Relaxed structures from a DFT study of Al(CH3)3 adsorbed on Al/Ni-terminated NiAl(110) precovered with 1.8 (Cp) per nm²

They can include metastable forms and reference structures, such as a clean host or a free molecule. Learned potentials proposed many of the starting structures, and made any amorphous part.

A slab (Al57C18H24Ni56), relaxed in rev-vdW-DF2 with the first 56 atoms held:
155
Lattice="14.112 0 0 -4.704 11.6418 0 0 0 25" pbc="T T F"
Ni 0 0 6
Ni 7.056 0 6
Al 4.704 0.832 6
Al 11.76 0.832 6
Ni 2.352 1.663 6
Ni 9.408 1.663 6
Al 0 2.495 6
Al 7.056 2.495 6
Ni 4.704 3.326 6
Ni 11.76 3.326 6
Al 2.352 4.158 6
Al 9.408 4.158 6
Ni 0 4.989 6
Ni 7.056 4.989 6
Al -2.352 5.821 6
Al 4.704 5.821 6
Ni 2.352 6.652 6
Ni 9.408 6.652 6
Al 0 7.484 6
Al 7.056 7.484 6
Ni -2.352 8.316 6
Ni 4.704 8.316 6
Al 2.352 9.147 6
Al 9.408 9.147 6
Ni 0 9.979 6
Ni 7.056 9.979 6
Al -2.352 10.81 6
Al 4.704 10.81 6
Ni 3.528 0 8.037
Ni 10.584 0 8.037
Al 1.176 0.832 8.037
Al 8.232 0.832 8.037
Ni 5.88 1.663 8.037
Ni 12.936 1.663 8.037
Al 3.528 2.495 8.037
Al 10.584 2.495 8.037
Ni 1.176 3.326 8.037
Ni 8.232 3.326 8.037
Al -1.176 4.158 8.037
Al 5.88 4.158 8.037
Ni 3.528 4.989 8.037
Ni 10.584 4.989 8.037
Al 1.176 5.821 8.037
Al 8.232 5.821 8.037
Ni -1.176 6.652 8.037
Ni 5.88 6.652 8.037
Al 3.528 7.484 8.037
Al 10.584 7.484 8.037
Ni 1.176 8.316 8.037
Ni 8.232 8.316 8.037
Al -1.176 9.147 8.037
Al 5.88 9.147 8.037
Ni -3.528 9.979 8.037
Ni 3.528 9.979 8.037
Al 1.176 10.81 8.037
Al 8.232 10.81 8.037
Ni 14.096 0.002 9.992
Al 7.062 2.489 10.004
Ni 4.687 3.346 10.04
Ni 11.772 3.298 10.009
Al 9.42 4.141 10.041
Al 11.761 5.81 9.997
Al -0.006 7.483 10.045
Ni -2.352 8.326 10.021
Ni 4.738 8.305 10.038
Al 2.361 9.138 10.009
Ni 2.358 11.628 10.041
Al 4.702 0.811 10.075
Al 11.727 0.805 10.093
Ni 9.416 1.644 10.052
Ni 2.345 1.661 10.084
Al 0.016 2.494 10.082
Al 2.345 4.146 10.145
Ni 0.029 4.976 10.096
Ni 7.078 5.016 10.091
Al 4.712 5.821 10.104
Ni 2.344 6.605 10.08
Ni 9.386 6.641 10.099
Al 7.073 7.477 10.138
Al 9.394 9.123 10.064
Ni 7.078 9.972 10.09
Al -2.328 10.818 10.073
Al 4.742 10.836 10.093
Ni 0.01 9.989 10.153
Ni 5.932 1.671 11.941
Ni 8.242 3.251 11.939
Ni 10.641 4.996 11.929
Ni -1.228 6.605 11.926
Ni 1.184 8.363 11.93
Ni -3.517 9.949 11.937
Ni 3.518 9.954 11.927
Ni 12.891 1.636 11.995
Al 1.137 0.763 12.086
Al 8.234 0.817 12.128
Al 3.578 2.456 12.068
Al 10.582 2.54 12.122
Al -1.207 4.121 12.109
Al 5.941 4.098 12.065
Al 3.498 7.52 12.057
Al 10.619 7.473 12.105
Al 5.866 9.159 12.066
Al 8.296 10.842 12.097
Ni -1.135 11.605 12.125
Ni 1.151 3.213 12.182
Ni 3.61 4.958 12.157
Al 8.319 5.705 12.2
Al 1.108 5.903 12.182
Ni 5.842 6.652 12.159
Ni 8.262 8.401 12.185
Al -1.185 9.066 12.203
Al 1.244 10.821 12.253
Ni 10.622 0.005 12.392
C 2.147 3.146 14.1
C 3.371 3.984 14.082
C 6.052 7.588 14.099
C 7.25 8.457 14.118
C 1.021 4.024 14.187
C 1.49 5.41 14.221
C 2.955 5.356 14.152
C 6.504 6.23 14.178
C 8.398 7.61 14.213
Al 12.005 1.014 14.258
C 7.965 6.216 14.25
H 4.877 10.473 14.393
C -0.777 11.297 14.359
C 5.396 11.439 14.448
H 3.488 0.634 14.54
H 2.13 2.146 14.537
H 4.312 3.624 14.503
H 5.098 7.926 14.51
H 7.23 9.466 14.528
H -2.577 9.976 14.527
C -1.491 10.061 14.491
H 0.059 3.716 14.594
H 5.894 5.414 14.566
H 3.583 6.148 14.562
H 9.355 7.946 14.611
C 0.616 10.997 14.596
C -0.555 9.027 14.74
H 6.095 0.104 14.755
H 9.354 0.546 14.758
H 8.508 5.457 14.817
H 0.98 6.162 14.828
C 0.736 9.611 14.818
H -0.796 7.976 14.888
H 9.09 10.729 14.896
H 10.389 2.996 14.981
H 1.667 9.077 14.997
C 13.398 0.024 15.322
C 11.332 2.554 15.346
H 6.074 11.303 15.324
H 0.152 0.704 15.422
H 12.063 3.379 15.399
H 8.335 11.451 16.345
H 11.158 2.202 16.379

A slab (Al57C18H24Ni56), relaxed in rev-vdW-DF2 with the first 56 atoms held:
155
Lattice="14.112 0 0 -4.704 11.6418 0 0 0 25" pbc="T T F"
Ni 0 0 6
Ni 7.056 0 6
Al 4.704 0.832 6
Al 11.76 0.832 6
Ni 2.352 1.663 6
Ni 9.408 1.663 6
Al 0 2.495 6
Al 7.056 2.495 6
Ni 4.704 3.326 6
Ni 11.76 3.326 6
Al 2.352 4.158 6
Al 9.408 4.158 6
Ni 0 4.989 6
Ni 7.056 4.989 6
Al -2.352 5.821 6
Al 4.704 5.821 6
Ni 2.352 6.652 6
Ni 9.408 6.652 6
Al 0 7.484 6
Al 7.056 7.484 6
Ni -2.352 8.316 6
Ni 4.704 8.316 6
Al 2.352 9.147 6
Al 9.408 9.147 6
Ni 0 9.979 6
Ni 7.056 9.979 6
Al -2.352 10.81 6
Al 4.704 10.81 6
Ni 3.528 0 8.037
Ni 10.584 0 8.037
Al 1.176 0.832 8.037
Al 8.232 0.832 8.037
Ni 5.88 1.663 8.037
Ni 12.936 1.663 8.037
Al 3.528 2.495 8.037
Al 10.584 2.495 8.037
Ni 1.176 3.326 8.037
Ni 8.232 3.326 8.037
Al -1.176 4.158 8.037
Al 5.88 4.158 8.037
Ni 3.528 4.989 8.037
Ni 10.584 4.989 8.037
Al 1.176 5.821 8.037
Al 8.232 5.821 8.037
Ni -1.176 6.652 8.037
Ni 5.88 6.652 8.037
Al 3.528 7.484 8.037
Al 10.584 7.484 8.037
Ni 1.176 8.316 8.037
Ni 8.232 8.316 8.037
Al -1.176 9.147 8.037
Al 5.88 9.147 8.037
Ni -3.528 9.979 8.037
Ni 3.528 9.979 8.037
Al 1.176 10.81 8.037
Al 8.232 10.81 8.037
Al 4.692 0.833 10.03
Al 7.073 2.515 10.05
Ni 4.658 3.31 10.046
Al 2.349 4.162 10.014
Ni 0.007 4.996 9.994
Al 4.695 5.807 10.039
Al 7.062 7.488 10.022
Ni -2.335 8.303 9.992
Al 9.42 9.144 10.036
Ni 7.063 9.988 10.033
Al -2.355 10.802 10.018
Al 4.673 10.785 10.049
Ni 0.008 0.014 10.142
Al 11.791 0.836 10.076
Ni 2.361 1.68 10.082
Ni 9.435 1.678 10.063
Al -0.001 2.491 10.075
Ni 11.747 3.315 10.141
Ni 7.063 4.979 10.075
Al 11.756 5.807 10.074
Ni 9.435 6.63 10.069
Ni 2.342 6.658 10.077
Al 0.02 7.499 10.08
Ni 4.694 8.317 10.068
Ni 0.028 9.972 10.093
Ni 2.328 11.619 10.067
Al 9.412 4.151 10.157
Al 2.353 9.146 10.155
Ni 5.851 1.686 11.909
Ni 5.889 6.656 11.939
Ni 8.26 8.292 11.945
Ni -1.207 11.639 11.92
Ni 5.852 11.585 11.913
Al 8.213 0.842 12.022
Ni 1.259 3.351 11.951
Ni 3.444 4.948 12
Ni -1.166 6.67 11.969
Ni -3.525 10.004 11.952
Ni 13.008 1.641 12.094
Al -1.103 4.19 12.072
Al 5.766 4.182 12.089
Al 1.144 5.787 12.125
Al 8.21 5.864 12.107
Al 3.558 7.414 12.105
Al 10.619 7.552 12.123
Al 5.954 9.103 12.116
Al -1.223 9.152 12.112
Al 1.224 0.832 12.224
Al 10.608 2.418 12.165
Ni 8.067 3.37 12.174
Ni 10.644 5.072 12.166
Ni 1.159 8.244 12.18
Ni 3.631 9.96 12.179
Al 8.222 10.743 12.193
Al 1.11 10.897 12.2
Al 3.565 2.455 12.447
C 8.728 3.022 14.147
C 8.395 4.417 14.08
C 9.663 5.184 14.096
C 2.172 8.161 14.129
C 3.381 9.011 14.129
C 10.191 2.881 14.195
C 10.738 4.247 14.167
C 1.035 9.024 14.213
C 2.951 10.371 14.209
C 13.232 1.326 14.283
C 1.491 10.41 14.262
C 12.53 0.076 14.431
Al 3.027 4.311 14.396
H 6.742 11.605 14.443
H 3.468 1.245 14.53
H 12.785 2.3 14.476
H 7.478 4.824 14.511
H 9.721 6.191 14.512
H 2.177 7.152 14.543
H 4.336 8.661 14.525
C 0.508 1.043 14.563
H 8.054 2.283 14.581
H 11.718 4.505 14.57
H 0.066 8.698 14.59
H 3.583 11.176 14.583
H 1.259 1.811 14.732
C 3.756 2.289 14.741
C 8.77 10.707 14.734
H 10.64 2.125 14.846
H 0.953 11.174 14.827
C -4.061 11.311 14.826
H 4.85 2.314 14.864
H 0.442 3.893 14.921
H 8.547 9.654 14.891
H -3.129 10.79 15.037
H 5.453 4.882 15.17
C 1.268 4.48 15.349
H 4.463 6.341 15.29
C 4.449 5.25 15.441
H 0.918 5.528 15.366
H 3.309 2.498 15.735
H 1.394 4.175 16.405
H 4.303 5.06 16.521

A slab (Al57C18H24Ni56), relaxed in rev-vdW-DF2 with the first 56 atoms held:
155
Lattice="14.112 0 0 -4.704 11.6418 0 0 0 25" pbc="T T F"
Ni 0 0 6
Ni 7.056 0 6
Al 4.704 0.832 6
Al 11.76 0.832 6
Ni 2.352 1.663 6
Ni 9.408 1.663 6
Al 0 2.495 6
Al 7.056 2.495 6
Ni 4.704 3.326 6
Ni 11.76 3.326 6
Al 2.352 4.158 6
Al 9.408 4.158 6
Ni 0 4.989 6
Ni 7.056 4.989 6
Al -2.352 5.821 6
Al 4.704 5.821 6
Ni 2.352 6.652 6
Ni 9.408 6.652 6
Al 0 7.484 6
Al 7.056 7.484 6
Ni -2.352 8.316 6
Ni 4.704 8.316 6
Al 2.352 9.147 6
Al 9.408 9.147 6
Ni 0 9.979 6
Ni 7.056 9.979 6
Al -2.352 10.81 6
Al 4.704 10.81 6
Ni 3.528 0 8.037
Ni 10.584 0 8.037
Al 1.176 0.832 8.037
Al 8.232 0.832 8.037
Ni 5.88 1.663 8.037
Ni 12.936 1.663 8.037
Al 3.528 2.495 8.037
Al 10.584 2.495 8.037
Ni 1.176 3.326 8.037
Ni 8.232 3.326 8.037
Al -1.176 4.158 8.037
Al 5.88 4.158 8.037
Ni 3.528 4.989 8.037
Ni 10.584 4.989 8.037
Al 1.176 5.821 8.037
Al 8.232 5.821 8.037
Ni -1.176 6.652 8.037
Ni 5.88 6.652 8.037
Al 3.528 7.484 8.037
Al 10.584 7.484 8.037
Ni 1.176 8.316 8.037
Ni 8.232 8.316 8.037
Al -1.176 9.147 8.037
Al 5.88 9.147 8.037
Ni -3.528 9.979 8.037
Ni 3.528 9.979 8.037
Al 1.176 10.81 8.037
Al 8.232 10.81 8.037
Ni 14.095 0.002 9.992
Al 7.063 2.49 10.004
Ni 4.687 3.345 10.04
Ni 11.773 3.297 10.009
Al 9.42 4.141 10.041
Al 11.762 5.81 9.997
Al -0.006 7.482 10.045
Ni -2.351 8.326 10.022
Ni 4.738 8.305 10.038
Al 2.361 9.139 10.008
Ni 2.358 11.629 10.041
Al 4.702 0.811 10.076
Al 11.727 0.805 10.093
Ni 9.416 1.644 10.052
Ni 2.346 1.659 10.087
Al 0.016 2.494 10.082
Al 2.345 4.145 10.146
Ni 0.03 4.976 10.097
Ni 7.079 5.016 10.09
Al 4.713 5.821 10.104
Ni 2.344 6.605 10.08
Ni 9.386 6.64 10.099
Al 7.073 7.477 10.138
Al 9.394 9.122 10.063
Ni 0.008 9.989 10.15
Ni 7.078 9.972 10.089
Al -2.329 10.817 10.072
Al 4.742 10.836 10.093
Ni 5.935 1.671 11.942
Ni 8.242 3.251 11.94
Ni 10.642 4.995 11.928
Ni -1.226 6.606 11.927
Ni 1.185 8.363 11.929
Ni -3.518 9.947 11.935
Ni 3.517 9.954 11.928
Ni 12.891 1.636 11.995
Al 1.134 0.762 12.085
Al 8.236 0.816 12.129
Al 3.579 2.456 12.07
Al 10.583 2.538 12.122
Al -1.206 4.12 12.11
Al 5.942 4.099 12.066
Al 3.498 7.52 12.058
Al 10.621 7.471 12.104
Al 5.867 9.159 12.066
Al 8.296 10.84 12.097
Ni -1.143 11.603 12.128
Ni 1.152 3.212 12.184
Ni 3.612 4.958 12.158
Al 8.319 5.704 12.2
Al 1.108 5.904 12.183
Ni 5.844 6.654 12.159
Ni 8.264 8.399 12.184
Al -1.182 9.065 12.206
Al 1.242 10.819 12.244
Ni 10.624 0.003 12.392
C 2.148 3.148 14.1
C 3.374 3.985 14.081
C 6.057 7.593 14.1
C 7.259 8.457 14.119
C 1.024 4.028 14.187
C 1.495 5.413 14.221
C 2.959 5.358 14.152
C 6.504 6.232 14.178
C 8.403 7.606 14.214
Al 12.007 1.014 14.258
C 7.965 6.213 14.25
C -0.864 11.276 14.34
H 4.884 10.466 14.394
C 5.4 11.434 14.449
H 3.31 0.565 14.532
H 2.129 2.151 14.542
H 4.314 3.623 14.503
H 5.105 7.933 14.511
H 7.242 9.466 14.528
H -2.541 9.804 14.548
C -1.467 9.98 14.5
H 0.061 3.721 14.595
H 5.892 5.419 14.567
H 3.588 6.149 14.562
H 9.362 7.937 14.611
C 0.548 11.103 14.587
H 5.961 0.278 14.714
H 9.356 0.539 14.759
H 8.506 5.452 14.816
H 0.987 6.166 14.829
C -0.445 9.042 14.771
C 0.79 9.738 14.834
H -0.592 7.975 14.93
H 9.11 10.744 14.89
H 10.384 2.991 14.98
H 1.765 9.29 15.018
C 13.404 0.031 15.321
C 11.328 2.553 15.345
H 6.079 11.3 15.325
H 0.15 0.721 15.43
H 12.056 3.38 15.397
H 8.341 11.446 16.341
H 11.156 2.2 16.378

A slab (Al57C18H24Ni56), relaxed in rev-vdW-DF2 with the first 56 atoms held:
155
Lattice="14.112 0 0 -4.704 11.6418 0 0 0 25" pbc="T T F"
Ni 0 0 6
Ni 7.056 0 6
Al 4.704 0.832 6
Al 11.76 0.832 6
Ni 2.352 1.663 6
Ni 9.408 1.663 6
Al 0 2.495 6
Al 7.056 2.495 6
Ni 4.704 3.326 6
Ni 11.76 3.326 6
Al 2.352 4.158 6
Al 9.408 4.158 6
Ni 0 4.989 6
Ni 7.056 4.989 6
Al -2.352 5.821 6
Al 4.704 5.821 6
Ni 2.352 6.652 6
Ni 9.408 6.652 6
Al 0 7.484 6
Al 7.056 7.484 6
Ni -2.352 8.316 6
Ni 4.704 8.316 6
Al 2.352 9.147 6
Al 9.408 9.147 6
Ni 0 9.979 6
Ni 7.056 9.979 6
Al -2.352 10.81 6
Al 4.704 10.81 6
Ni 3.528 0 8.037
Ni 10.584 0 8.037
Al 1.176 0.832 8.037
Al 8.232 0.832 8.037
Ni 5.88 1.663 8.037
Ni 12.936 1.663 8.037
Al 3.528 2.495 8.037
Al 10.584 2.495 8.037
Ni 1.176 3.326 8.037
Ni 8.232 3.326 8.037
Al -1.176 4.158 8.037
Al 5.88 4.158 8.037
Ni 3.528 4.989 8.037
Ni 10.584 4.989 8.037
Al 1.176 5.821 8.037
Al 8.232 5.821 8.037
Ni -1.176 6.652 8.037
Ni 5.88 6.652 8.037
Al 3.528 7.484 8.037
Al 10.584 7.484 8.037
Ni 1.176 8.316 8.037
Ni 8.232 8.316 8.037
Al -1.176 9.147 8.037
Al 5.88 9.147 8.037
Ni -3.528 9.979 8.037
Ni 3.528 9.979 8.037
Al 1.176 10.81 8.037
Al 8.232 10.81 8.037
Al 4.707 0.852 10.04
Ni 9.383 1.646 10.011
Ni 2.352 1.688 10.038
Al 7.047 2.495 10.036
Ni 4.712 3.348 10.04
Al 2.373 4.184 10.022
Ni 7.026 4.982 10.023
Al 4.697 5.83 10.044
Ni 2.353 6.672 10.01
Al 7.027 7.475 10.048
Al 9.402 9.148 10.036
Ni 0.029 9.995 10.03
Ni 7.051 9.983 10.034
Al -2.348 10.825 10.036
Al 11.764 0.843 10.058
Al -0.006 2.481 10.097
Ni 11.778 3.343 10.146
Al 9.415 4.161 10.072
Ni -0.021 5 10.095
Ni 9.407 6.628 10.065
Al -0.016 7.483 10.066
Ni -2.332 8.307 10.062
Ni 4.686 8.325 10.062
Al 2.367 9.172 10.079
Al 4.673 10.794 10.069
Ni 7.059 0.001 10.166
Al 11.757 5.819 10.159
Ni 9.387 11.64 10.155
Ni 3.538 0.054 11.95
Ni 1.283 3.389 11.928
Ni 1.17 8.341 11.946
Ni 8.224 8.294 11.937
Ni -3.537 10.01 11.947
Ni 5.855 11.623 11.923
Ni 5.884 1.681 11.969
Ni 8.159 3.329 11.953
Ni 3.551 5.005 11.987
Ni 5.787 6.625 12.027
Ni 12.906 1.576 12.092
Al 10.505 2.474 12.063
Al 8.126 5.827 12.108
Al 1.219 5.855 12.098
Al 3.5 7.477 12.143
Al 10.547 7.54 12.094
Al 5.896 9.115 12.121
Al -1.175 9.258 12.107
Ni 3.514 9.994 12.142
Al 1.228 0.86 12.191
Al 3.559 2.513 12.185
Al -1.101 4.103 12.17
Al 5.867 4.161 12.246
Ni 10.45 5.001 12.167
Ni -1.148 6.806 12.164
Al 8.202 10.727 12.241
Al 1.122 10.841 12.25
Al 8.235 0.895 12.252
C -1.042 6.043 14.141
C 10.713 5.994 14.082
C -2.206 6.878 14.072
C -1.463 4.634 14.184
C 11.177 4.642 14.151
C 13.042 1.195 14.296
C 3.28 10.25 14.329
C 0.34 1.435 14.452
H 12.272 1.944 14.48
H 0.81 2.418 14.486
H 9.762 6.317 14.511
H -2.235 7.882 14.501
C 1.851 10.331 14.538
C 3.786 11.584 14.545
H 9.547 0.195 14.624
H 10.57 3.838 14.57
Al 5.079 6.133 14.596
H -0.097 6.379 14.571
H 3.857 9.352 14.554
H 1.196 9.465 14.634
C 8.135 11.428 14.552
C 0.976 0.203 14.738
H 7.168 10.955 14.718
C 6.215 0.028 14.813
C 7.408 0.803 14.815
H -0.935 3.941 14.846
C 9.388 10.838 14.807
H 2.041 0.059 14.903
H 2.641 7.28 14.908
H 5.214 0.41 15.002
H 7.464 1.871 15.014
H 5.22 3.456 15.014
H 2.56 5.508 15.014
H 7.318 7.49 14.994
H 5.959 8.624 15.002
H 9.555 9.784 15.02
H 6.847 4.186 15.078
C 3.188 6.384 15.249
C 5.778 4.368 15.281
C 6.263 7.604 15.295
H 5.678 4.489 16.378
H 3.265 6.459 16.352
H 6.21 7.556 16.401

A slab (Al57C18H24Ni56), relaxed in rev-vdW-DF2 with the first 56 atoms held:
155
Lattice="14.112 0 0 -4.704 11.6418 0 0 0 25" pbc="T T F"
Ni 0 0 6
Ni 7.056 0 6
Al 4.704 0.832 6
Al 11.76 0.832 6
Ni 2.352 1.663 6
Ni 9.408 1.663 6
Al 0 2.495 6
Al 7.056 2.495 6
Ni 4.704 3.326 6
Ni 11.76 3.326 6
Al 2.352 4.158 6
Al 9.408 4.158 6
Ni 0 4.989 6
Ni 7.056 4.989 6
Al -2.352 5.821 6
Al 4.704 5.821 6
Ni 2.352 6.652 6
Ni 9.408 6.652 6
Al 0 7.484 6
Al 7.056 7.484 6
Ni -2.352 8.316 6
Ni 4.704 8.316 6
Al 2.352 9.147 6
Al 9.408 9.147 6
Ni 0 9.979 6
Ni 7.056 9.979 6
Al -2.352 10.81 6
Al 4.704 10.81 6
Ni 3.528 0 8.037
Ni 10.584 0 8.037
Al 1.176 0.832 8.037
Al 8.232 0.832 8.037
Ni 5.88 1.663 8.037
Ni 12.936 1.663 8.037
Al 3.528 2.495 8.037
Al 10.584 2.495 8.037
Ni 1.176 3.326 8.037
Ni 8.232 3.326 8.037
Al -1.176 4.158 8.037
Al 5.88 4.158 8.037
Ni 3.528 4.989 8.037
Ni 10.584 4.989 8.037
Al 1.176 5.821 8.037
Al 8.232 5.821 8.037
Ni -1.176 6.652 8.037
Ni 5.88 6.652 8.037
Al 3.528 7.484 8.037
Al 10.584 7.484 8.037
Ni 1.176 8.316 8.037
Ni 8.232 8.316 8.037
Al -1.176 9.147 8.037
Al 5.88 9.147 8.037
Ni -3.528 9.979 8.037
Ni 3.528 9.979 8.037
Al 1.176 10.81 8.037
Al 8.232 10.81 8.037
Al 4.69 0.826 10.02
Ni 2.351 1.664 9.998
Al 0.019 2.508 10.013
Al 7.044 2.479 10.047
Ni 11.783 3.346 10.037
Al 9.414 4.169 10.02
Ni -0.011 4.99 10.025
Al -2.344 5.834 10.032
Ni 9.392 6.692 10.046
Al -0.002 7.487 10.039
Ni 4.71 8.278 10.034
Al 2.339 9.135 10.023
Ni 0.011 9.988 10.026
Ni 2.341 11.617 10.042
Al 11.744 0.841 10.088
Ni 9.4 1.649 10.127
Ni 4.702 3.345 10.106
Al 2.357 4.162 10.092
Ni 7.007 4.996 10.076
Al 4.693 5.807 10.149
Ni 2.355 6.626 10.072
Al 7.054 7.489 10.101
Ni -2.357 8.35 10.076
Al 9.413 9.166 10.146
Ni 7.097 9.996 10.115
Al -2.359 10.812 10.088
Al 4.711 10.816 10.065
Ni 9.404 11.634 10.098
Ni 5.818 1.604 11.942
Ni 13.018 1.757 11.927
Ni 8.276 3.299 11.922
Ni 10.609 5.007 11.945
Ni 3.465 9.951 11.936
Ni 3.574 0.017 11.979
Ni 1.124 3.325 11.984
Ni -1.186 6.67 11.968
Ni 1.187 8.311 11.97
Al 5.829 9.183 12.027
Ni 10.492 0.05 12.104
Al 1.223 0.872 12.114
Al 3.481 2.464 12.119
Al 10.63 2.553 12.133
Al 1.088 5.829 12.133
Al 8.268 5.763 12.058
Al 10.613 7.446 12.103
Al 3.492 7.521 12.107
Al -1.085 9.147 12.13
Al 8.133 0.825 12.2
Al 5.938 4.047 12.193
Al -1.181 4.204 12.217
Ni 3.4 5.001 12.181
Ni 5.877 6.702 12.159
Ni 8.222 8.263 12.158
Ni -3.391 9.963 12.171
Al 1.164 10.789 12.208
Al 8.2 10.924 12.168
C 3.679 6.006 14.103
C 4.913 6.829 14.091
C 9.189 8.147 14.086
C 10.432 8.957 14.089
C 8.082 9.054 14.143
C 4.073 4.633 14.185
C 5.537 4.555 14.223
C 6.031 5.934 14.162
C -4.057 10.337 14.154
C 8.587 10.438 14.189
C 10.181 0.257 14.34
C 10.848 1.52 14.401
H 11.927 1.663 14.45
H 2.742 6.379 14.52
H 9.168 7.146 14.52
H 4.923 7.836 14.514
H -2.751 8.576 14.518
C 8.779 0.507 14.568
H 10.021 3.608 14.574
H 3.429 3.858 14.602
H 6.999 6.218 14.575
H 7.115 8.773 14.565
H 5.949 10.942 14.552
H -3.409 11.103 14.582
C 8.592 1.888 14.73
C 9.865 2.53 14.655
H 3.33 11.373 14.743
H 7.643 2.384 14.916
H 6.035 3.814 14.853
H 8.12 11.171 14.853
H 12.258 4.445 15.787
H 9.061 5.225 16.263
H -1.178 2.937 16.441
C 12.209 3.744 16.64
Al 10.368 3.085 16.974
H 7.932 4.071 17.015
C 8.954 4.481 17.074
H 10.727 0.557 17.478
H -1.523 4.296 17.517
H 9.067 1.025 17.909
C 10.114 1.365 17.911
H 9.014 5.044 18.021
H 10.42 1.453 18.968
